Relaxed crystal structures

DyCuO2 (P63/mmc), relaxed in r2SCAN:
{"group": "P6_3/mmc", "cell": {"a": 3.528, "c": 11.347}, "sites": [["Dy", "2a", 0, 0, 0], ["Cu", "2c", "1/3", "2/3", 0.25], ["O", "4f", "1/3", "2/3", 0.0905]]}

LiAuO2 (P42/mmc), relaxed in r2SCAN:
{"group": "P4_2/mmc", "cell": {"a": 3.111, "c": 9.688}, "sites": [["Li", "2e", 0, 0, 0.25], ["Au", "2b", 0.5, 0.5, 0], ["O", "4i", 0, 0.5, 0.1333]]}

LiSbO2 (C2/c), relaxed in r2SCAN:
{"group": "C2/c", "cell": {"a": 5.346, "b": 9.174, "c": 5.249, "beta": 99.03}, "sites": [["Li", "4e", 0, 0.4481, 0.25], ["Sb", "4e", 0, 0.1012, 0.25], ["O", "8f", 0.7685, 0.968, 0.024]]}

NaSbO2 (C2/c), relaxed in r2SCAN:
{"group": "C2/c", "cell": {"a": 5.462, "b": 18.007, "c": 5.86, "beta": 98.86}, "sites": [["Sb", "4e", 0, 0.1594, 0.25], ["Sb", "4e", 0.5, 0.0635, 0.25], ["Na", "4e", 0.5, 0.1524, 0.75], ["Na", "4e", 0, 0.0613, 0.75], ["O", "8f", 0.7835, 0.0915, 0.0427], ["O", "8f", 0.7235, 0.1296, 0.4593]]}

NaSbO2 (Ccc2), relaxed in r2SCAN:
{"group": "Ccc2", "cell": {"a": 7.221, "b": 8.58, "c": 9.189}, "sites": [["Sb", "4a", 0, 0, 0.895], ["Sb", "4c", 0.25, 0.25, 0.0803], ["Na", "4b", 0, 0.5, 0.893], ["Na", "4c", 0.25, 0.25, 0.5812], ["O", "8d", 0.0307, 0.2464, 0.95], ["O", "8d", 0.2233, 0.005, 0.0237]]}

NaSbO2 (C2/c), relaxed in r2SCAN:
{"group": "C2/c", "cell": {"a": 5.496, "b": 33.368, "c": 5.884, "beta": 98.84}, "sites": [["Sb", "4e", 0, 0.0837, 0.25], ["Sb", "4e", 0.5, 0.0325, 0.25], ["Sb", "4e", 0.5, 0.2012, 0.75], ["Sb", "4e", 0, 0.1499, 0.75], ["Na", "4e", 0.5, 0.0841, 0.75], ["Na", "4e", 0, 0.0319, 0.75], ["Na", "4e", 0, 0.1973, 0.25], ["Na", "4e", 0.5, 0.1479, 0.25], ["O", "8f", 0.7909, 0.046, 0.0464], ["O", "8f", 0.709, 0.0702, 0.4533], ["O", "8f", 0.2845, 0.1646, 0.5435], ["O", "8f", 0.223, 0.1854, 0.9584]]}
